Relaxed crystal structures

Ho2MnOs3 (R-3m), relaxed in r2SCAN:
{"group": "R-3m", "cell": {"a": 5.307, "c": 13.038}, "sites": [["Ho", "6c", 0, 0, 0.3776], ["Mn", "3a", 0, 0, 0], ["Os", "9d", 0.5, 0, 0.5]]}

HoMn2PN (Cmcm), relaxed in r2SCAN:
{"group": "Cmcm", "cell": {"a": 3.525, "b": 11.201, "c": 6.966}, "sites": [["Ho", "4c", 0, 0.4626, 0.25], ["Mn", "8f", 0, 0.1649, 0.0555], ["P", "4c", 0, 0.7404, 0.25], ["N", "4a", 0, 0, 0]]}

HoMnGe (Pnma), relaxed in r2SCAN:
{"group": "Pnma", "cell": {"a": 7.05, "b": 4.111, "c": 8.129}, "sites": [["Ho", "4c", 0.0247, 0.25, 0.1749], ["Mn", "4c", 0.1389, 0.25, 0.5585], ["Ge", "4c", 0.272, 0.25, 0.8784]]}

Ho4Mn3RuSi4 (P-4m2), relaxed in r2SCAN:
{"group": "P-4m2", "cell": {"a": 3.984, "c": 14.155}, "sites": [["Ho", "2g", 0, 0.5, 0.1732], ["Ho", "2g", 0, 0.5, 0.6665], ["Mn", "1a", 0, 0, 0], ["Mn", "1b", 0.5, 0.5, 0], ["Mn", "1c", 0.5, 0.5, 0.5], ["Ru", "1d", 0, 0, 0.5], ["Si", "2g", 0, 0.5, 0.395], ["Si", "2g", 0, 0.5, 0.888]]}

Ho4Mn3RuSi4 (Pm), relaxed in r2SCAN:
{"group": "Pm", "cell": {"a": 6.914, "b": 4.057, "c": 7.971, "beta": 89.21}, "sites": [["Ho", "1a", 0.018, 0, 0.183], ["Ho", "1a", 0.5096, 0, 0.326], ["Ho", "1b", 0.464, 0.5, 0.6797], ["Ho", "1b", 0.9651, 0.5, 0.8122], ["Ru", "1a", 0.1261, 0, 0.5567], ["Mn", "1a", 0.6242, 0, 0.9452], ["Mn", "1b", 0.3498, 0.5, 0.0554], ["Mn", "1b", 0.8493, 0.5, 0.4383], ["Si", "1a", 0.2558, 0, 0.8647], ["Si", "1a", 0.7743, 0, 0.6139], ["Si", "1b", 0.2069, 0.5, 0.4014], ["Si", "1b", 0.7172, 0.5, 0.1263]]}

HoMn2Ge2 (I4/mmm), relaxed in r2SCAN:
{"group": "I4/mmm", "cell": {"a": 4.057, "c": 10.872}, "sites": [["Ho", "2a", 0, 0, 0], ["Mn", "4d", 0, 0.5, 0.25], ["Ge", "4e", 0, 0, 0.3849]]}
